Relaxed crystal structures

Tb3ThC2 (R-3m), relaxed in vdW-DF-cx:
{"group": "R-3m", "cell": {"a": 7.145, "c": 18.465}, "sites": [["Tb", "18h", 0.1653, 0.8347, 0.0747], ["Th", "6c", 0, 0, 0.258], ["C", "3a", 0, 0, 0], ["C", "9e", 0.5, 0, 0]]}

Na3PdC2 (R-3m), relaxed in vdW-DF-cx:
{"group": "R-3m", "cell": {"a": 8.762, "c": 5.258}, "sites": [["Na", "9e", 0.5, 0, 0], ["Pd", "3a", 0, 0, 0], ["C", "6c", 0, 0, 0.3773]]}

Na2PdC2 (P-3m1), relaxed in vdW-DF-cx:
{"group": "P-3m1", "cell": {"a": 4.481, "c": 5.243}, "sites": [["Na", "2d", "1/3", "2/3", 0.2812], ["Pd", "1a", 0, 0, 0], ["C", "2c", 0, 0, 0.3789]]}

Li3BC2 (Cm), relaxed in vdW-DF-cx:
{"group": "Cm", "cell": {"a": 4.685, "b": 8.114, "c": 6.292, "beta": 104.61}, "sites": [["C", "2a", 0, 0, 0], ["C", "2a", 0.321, 0, 0.0001], ["C", "4b", 0.8394, 0.1605, 0.0001], ["B", "4b", 0, 0.3333, 0], ["Li", "2a", 0.7664, 0, 0.2886], ["Li", "4b", 0.7635, 0.3344, 0.2896], ["Li", "2a", 0.5712, 0, 0.7107], ["Li", "4b", 0.5681, 0.3345, 0.7106]]}

Li3BC2 (C2/m), relaxed in vdW-DF-cx:
{"group": "C2/m", "cell": {"a": 14.11, "b": 2.701, "c": 6.264, "beta": 104.35}, "sites": [["C", "4i", 0.0545, 0, -0.0003], ["C", "4i", 0.7225, 0, -0.0003], ["B", "4i", 0.6103, 0, -0.0007], ["Li", "4i", 0.5309, 0, 0.2791], ["Li", "4i", 0.1993, 0, 0.2879], ["Li", "4i", 0.8644, 0, 0.2908]]}

Li3BC2 (C2/m), relaxed in vdW-DF-cx:
{"group": "C2/m", "cell": {"a": 4.691, "b": 8.126, "c": 12.245, "beta": 97.27}, "sites": [["C", "4i", 0.3807, 0, 0.1431], ["C", "4i", 0.7021, 0, 0.1426], ["C", "8j", 0.2199, 0.1607, 0.1426], ["B", "8j", 0.3811, 0.3333, 0.1436], ["Li", "2a", 0, 0, 0], ["Li", "4g", 0, 0.3357, 0], ["Li", "4i", 0.0985, 0, 0.2869], ["Li", "8j", 0.0932, 0.3354, 0.2869], ["Li", "2d", 0, 0.5, 0.5], ["Li", "4h", 0, 0.1666, 0.5]]}

Li3BC2 (P-3m1), relaxed in vdW-DF-cx:
{"group": "P-3m1", "cell": {"a": 2.709, "c": 18.183}, "sites": [["C", "2d", "1/3", "2/3", 0.007], ["Li", "2c", 0, 0, 0.0981], ["Li", "2d", "1/3", "2/3", 0.2409], ["B", "2c", 0, 0, 0.3339], ["C", "2d", "1/3", "2/3", 0.6662], ["Li", "2d", "1/3", "2/3", 0.4274]]}

Li3BC2 (C2/m), relaxed in vdW-DF-cx:
{"group": "C2/m", "cell": {"a": 14.092, "b": 8.137, "c": 6.251, "beta": 104.42}, "sites": [["C", "4i", 0.1075, 0, -0.0002], ["C", "8j", 0.0538, 0.1613, 0], ["C", "4i", 0.5544, 0, 0.0003], ["C", "8j", 0.2772, 0.1683, -0.0003], ["B", "4i", 0.2202, 0, -0.0004], ["B", "8j", 0.1101, 0.3304, 0.0001], ["Li", "4i", 0.0317, 0, 0.2857], ["Li", "8j", 0.0313, 0.3352, 0.2836], ["Li", "4i", 0.3645, 0, 0.2819], ["Li", "8j", 0.3637, 0.3322, 0.2833], ["Li", "4i", 0.6981, 0, 0.284], ["Li", "8j", 0.6989, 0.3324, 0.2819]]}

Li3BC2 (C2/m), relaxed in r2SCAN:
{"group": "C2/m", "cell": {"a": 14.042, "b": 8.107, "c": 6.255, "beta": 104.37}, "sites": [["C", "4i", 0.1077, 0, -0.0003], ["C", "8j", 0.0539, 0.1617, 0], ["C", "4i", 0.5546, 0, 0.0003], ["C", "8j", 0.2773, 0.1681, -0.0003], ["B", "4i", 0.2203, 0, -0.0006], ["B", "8j", 0.1102, 0.3306, 0.0002], ["Li", "4i", 0.031, 0, 0.2801], ["Li", "8j", 0.0308, 0.3355, 0.2796], ["Li", "4i", 0.364, 0, 0.2789], ["Li", "8j", 0.3634, 0.3319, 0.2797], ["Li", "4i", 0.698, 0, 0.2814], ["Li", "8j", 0.6984, 0.3323, 0.2779]]}

Li3BeC2 (Cm), relaxed in vdW-DF-cx:
{"group": "Cm", "cell": {"a": 5.063, "b": 8.772, "c": 6.161, "beta": 105.23}, "sites": [["C", "2a", 0, 0, 0], ["C", "2a", 0.2987, 0, 0.0018], ["C", "4b", 0.8504, 0.1492, -0.0007], ["Be", "4b", -0.0004, 0.3332, 0], ["Li", "2a", 0.7571, 0, 0.2561], ["Li", "4b", 0.7446, 0.3377, 0.2604], ["Li", "2a", 0.5911, 0, 0.7407], ["Li", "4b", 0.5796, 0.3384, 0.7411]]}
